Relaxed surfaces of La16TbIr15O48 (P1)

Miller indices refer to the conventional cell with roughly a = 11.8 Å, b = 9.6 Å, c = 12.4 Å, alpha = 120.0°, beta = 61.8°, gamma = 90.1°. A slab's termination, or an adsorbate's site, needn't be the most stable one. Unless it was free, the lattice is the bulk crystal's, which may come from another functional.

A (01-2) slab (30 Ir, 32 La, 96 O and 2 Tb atoms), relaxed in r2SCAN with the first 61 atoms held:
160
Lattice="11.8681 0 0 -5.8874 15.9193 0 0 0 26.4095" pbc="T T F"
La -0.462 2.016 11.37
La 5.501 1.976 11.447
La 5.553 9.91 11.492
La -0.408 10.015 11.524
Ir -2.854 15.872 11.511
Ir 2.949 15.852 11.52
Ir 2.993 3.981 11.568
Ir 8.89 3.977 11.556
Ir 8.847 7.947 11.616
Ir -2.939 11.917 11.581
Ir 2.998 11.938 11.595
La 6.38 13.826 11.639
La 6.41 5.95 11.7
Ir 3.05 7.986 11.653
La 0.472 13.923 11.692
La 0.463 5.952 11.767
O 3.157 1.963 12.121
O 9.077 1.952 12.122
O -2.771 9.932 12.188
O 3.236 9.969 12.216
O -1.17 4.401 12.553
O 4.781 4.377 12.594
O 4.865 7.526 12.615
O -1.167 7.56 12.564
O -1.138 12.332 12.595
O 4.593 15.371 12.56
O -1.097 15.475 12.589
O 4.717 12.381 12.702
O -3.976 15.477 13.12
O 1.845 4.432 13.291
O 7.748 4.367 13.289
O 1.837 7.566 13.324
O -4.151 12.33 13.295
O 1.86 12.37 13.326
O 1.882 15.418 13.315
O 7.728 7.492 13.363
O 6.135 1.969 13.724
O 0.213 2.186 13.71
O 6.179 9.872 13.742
O 0.218 9.995 13.735
La 3.449 6.014 14.159
La 9.36 5.978 14.173
Tb 3.391 13.823 14.161
La -2.478 13.905 14.189
La 0 0.001 14.309
Ir 5.961 3.959 14.302
Ir 0.033 4.088 14.276
Ir 5.975 7.921 14.348
Ir 0.012 7.999 14.278
Ir 0.045 11.969 14.324
Ir 0.065 15.902 14.315
La 8.47 1.996 14.415
La 2.648 2.097 14.422
Ir 5.924 11.85 14.352
La -3.374 9.943 14.467
La 2.541 9.921 14.461
O 5.782 5.93 14.885
O -0.192 6.059 14.908
O 5.65 13.745 14.904
O -0.161 13.939 14.907
O -1.741 8.425 15.259
O 7.387 11.928 7.838
O 1.476 15.848 7.808
O 7.464 3.919 7.902
O 1.476 12.2 7.853
O -4.501 15.51 7.908
O 7.558 7.809 7.99
O -1.49 5.812 8.145
O 1.197 5.84 8.414
La 2.691 14.016 8.447
O 5.574 1.881 8.512
La -3.177 13.754 8.487
Tb 8.255 5.83 8.648
La -0.279 7.718 8.604
O 5.666 9.933 8.642
O -0.086 10.191 8.627
Ir 5.552 11.855 8.647
Ir -0.387 15.902 8.592
Ir -0.333 12.135 8.71
O 5.423 13.688 8.694
O -0.471 14.043 8.697
O -0.204 1.508 8.817
Ir 5.657 3.813 8.795
La 3.403 5.913 8.845
Ir 5.556 15.562 8.757
La 2.13 1.705 8.908
La 8.218 1.911 8.899
Ir 5.714 7.954 8.855
La -3.659 9.945 8.961
La 2.319 10.211 9.004
Ir -0.258 4.74 9.278
O 5.885 5.873 9.269
O 3.743 0.156 9.564
O 9.676 0.081 9.657
O 3.803 3.631 9.703
O -2.071 11.7 9.704
O 3.82 11.727 9.719
O 3.873 8.228 9.759
O 10.066 3.619 9.961
O -1.91 8.403 10.003
O 1.183 3.619 10.449
O 1.267 8.296 10.524
O 1.28 0.412 10.75
O 7.115 0.46 10.688
O 7.165 3.585 10.71
O 1.285 11.485 10.734
O 7.186 11.541 10.723
O 7.138 8.368 10.762
O 8.684 5.966 10.909
O -3.165 13.894 10.924
O 2.729 13.894 10.899
O 2.874 5.989 11.096
O 4.2 0.485 15.123
O 10.163 3.597 15.078
O 4.073 11.667 15.106
O 4.222 3.606 15.171
O 4.343 8.495 15.22
O -1.754 11.55 15.28
O 3.817 15.817 15.481
O 7.147 8.4 15.852
O 1.119 11.463 16.047
O 7.155 11.66 15.96
O 6.941 0.429 16.084
O 0.854 3.626 16.094
O 0.885 8.222 16.139
O 6.871 3.694 16.154
O 0.766 0.203 16.521
O 2.964 13.561 16.548
O 8.863 5.735 16.592
Ir -2.937 12.438 16.702
Ir 3.051 11.576 16.854
La 5.212 1.992 16.962
Ir 2.657 7.723 17.043
Ir 8.763 7.826 16.962
Ir 8.792 0.515 17.075
O 2.352 5.871 17.103
La -0.679 9.939 17.056
O 2.721 1.964 17.217
Ir 8.647 3.889 17.235
Ir 2.565 3.998 17.186
La -0.346 5.864 17.245
O 2.953 9.614 17.23
O -2.977 9.798 17.183
La 0.237 14.113 17.199
La 5.62 9.476 17.337
La 5.26 13.945 17.253
Ir -3.274 15.869 17.34
La 5.95 5.742 17.417
O -3.545 14.052 17.405
La -0.073 2.058 17.72
O -1.197 12.42 17.658
O 8.325 2.16 17.803
O 4.464 7.481 17.849
O 4.797 11.702 17.862
O -1.335 15.757 17.873
O 4.378 4.043 18.007
O -1.436 7.719 17.982
O 10.409 0.196 18.146
O -1.446 3.969 18.121
O 7.335 7.544 18.222

A (1-12) slab (30 Ir, 32 La, 96 O and 2 Tb atoms), relaxed in r2SCAN with the first 59 atoms held:
160
Lattice="11.3682 0 0 -3.2745 14.919 0 0 0 27.649" pbc="T T F"
La 5.959 1.823 11.696
La 8.372 5.041 11.672
Ir -0.163 10.864 11.686
Ir 5.515 10.884 11.697
O 3.802 12.092 11.845
O 8.541 2.653 11.858
O 3.589 2.054 12.092
La -0.242 2.465 12.128
O 6.857 6.859 12.243
O 0.901 7.11 12.348
O 3.857 6.435 12.437
Ir 2.7 8.207 12.522
Ir 8.436 8.177 12.451
O 4.5 9.25 12.496
O 1.567 9.955 12.456
O -1.376 9.516 12.67
La 5.546 13.909 12.691
O 8.212 13.628 12.841
O 1.954 14.269 12.787
O 1.631 4.274 13.029
La -0.36 14.531 13.071
Ir -0.095 5.471 13.204
Ir 5.608 5.488 13.183
La 8.408 11.254 13.265
O 9.568 6.661 13.368
O -0.284 12.126 13.383
O 1.357 1.513 13.708
O 5.994 11.543 13.675
La 2.291 11.824 13.736
O 6.642 1.656 13.939
Ir 2.871 2.791 13.913
Ir 8.386 2.742 13.969
O 10.221 3.807 13.966
O 7.304 4.552 13.975
O 9.411 1.024 14.086
O 4.441 4.131 14.183
La 0.059 8.471 14.223
O 7.682 8.855 14.287
O 2.633 8.2 14.645
La -0.001 0.002 14.733
Ir 5.699 0.005 14.749
La 5.289 9.073 14.711
O 4.17 13.771 14.71
O 3.969 1.221 14.842
La 2.815 5.841 14.772
O 5.459 6.715 14.823
O 0.413 6.061 15.166
La 8.038 6.428 15.231
O 3.675 10.785 15.305
O 0.796 10.362 15.483
O -2.126 11.123 15.497
Ir -0.296 12.161 15.522
O 1.465 13.249 15.52
O -1.377 13.857 15.493
Ir 5.224 12.156 15.571
La 5.816 3.056 15.751
O 2.089 3.385 15.807
O 6.677 13.498 15.814
O -1.471 8.265 16.105
O -1.696 7.952 7.647
Ir -0.298 9.177 7.653
O 6.956 7.484 7.859
O 0.931 7.605 7.929
O 1.241 10.157 7.855
O -1.301 10.868 7.861
Ir 8.56 6.514 8.303
La 2.83 6.726 8.289
Ir 6.149 9.017 8.311
O 6.989 10.71 8.257
La 6.449 0.318 8.389
O 2.546 0.388 8.359
O 8.813 0.135 8.472
La 0.246 0.842 8.721
O 8.277 13.445 8.745
O -1.113 5.663 8.833
La 5.837 12.611 8.805
La -0.678 12.914 8.941
O 3.331 12.959 9.029
O 10.003 2.661 9.177
O 7.552 5.223 9.336
O 6.974 2.302 9.42
O 4.165 2.922 9.412
Ir -0.074 4.111 9.529
Ir 5.859 4.085 9.548
O 4.574 5.681 9.519
O 1.522 5.441 9.65
La 8.869 9.754 9.656
O 4.985 10.152 9.769
La 2.428 10.412 9.921
O 4.803 0.172 9.994
Ir 3.052 1.293 10.13
Ir 8.734 1.383 10.117
Tb 0.065 7.232 10.203
O 1.28 2.512 10.263
O 0.027 9.519 10.26
O 2.776 8.038 10.384
O 1.02 12.252 10.625
O 9.224 7.505 10.746
La 5.291 7.734 10.784
O -1.907 11.785 10.84
Ir 8.302 13.553 10.838
O 10.452 0.419 10.927
Ir 2.636 13.552 10.896
O -1.25 14.551 10.864
O 6.5 12.537 10.953
O 7.481 -0.001 11.071
La 3.106 4.387 11.089
O -0.626 4.876 11.346
O 7.26 9.702 11.545
O 5.868 4.223 11.601
O 8.368 2.711 16.079
Tb 8.516 0.406 16.246
La -0.289 3.573 16.24
Ir 8.212 9.475 16.218
Ir 2.497 9.435 16.332
O 6.461 10.658 16.449
O 6.283 0.663 16.552
La 2.614 1.142 16.813
O 10.898 1.128 16.822
O 9.489 5.359 16.821
O 6.436 4.993 16.978
O 3.578 5.752 17.012
Ir -0.331 6.746 17.022
Ir 5.361 6.768 16.95
O 7.143 7.849 16.966
O 4.234 8.546 17.126
O 1.286 8.011 17.291
O 4.403 12.797 17.345
La 8.293 12.39 17.415
O 4.271 2.901 17.672
Ir 8.158 4.021 17.743
O -0.414 12.285 17.661
La 2.11 12.786 17.711
Ir 2.537 4.116 17.763
La -0.32 9.767 17.771
O 0.813 5.295 17.986
O 8.718 10.064 18.143
O 1.265 2.518 18.151
O 2.331 10.44 18.165
O 0.811 14.635 18.199
Ir 5.544 1.201 18.355
O 9.9 3.163 18.446
La 5.076 10.572 18.419
O 6.864 2.693 18.655
La 2.884 7.118 18.779
O 6.494 12.624 18.813
Ir -1.011 14.075 18.839
Ir 5.254 14.079 18.83
Ir 10.959 1.422 18.859
O -0.965 7.436 18.896
O 5.314 6.818 18.999
O 3.436 14.713 19.088
La 5.432 4.508 19.226
La 7.646 7.959 19.193
O 8.015 5.306 19.4
O 0.802 0.02 19.452
La -1.036 5.158 19.494
O 3.084 4.951 19.573
O 9.536 0.448 19.673
O 6.202 9.417 19.854
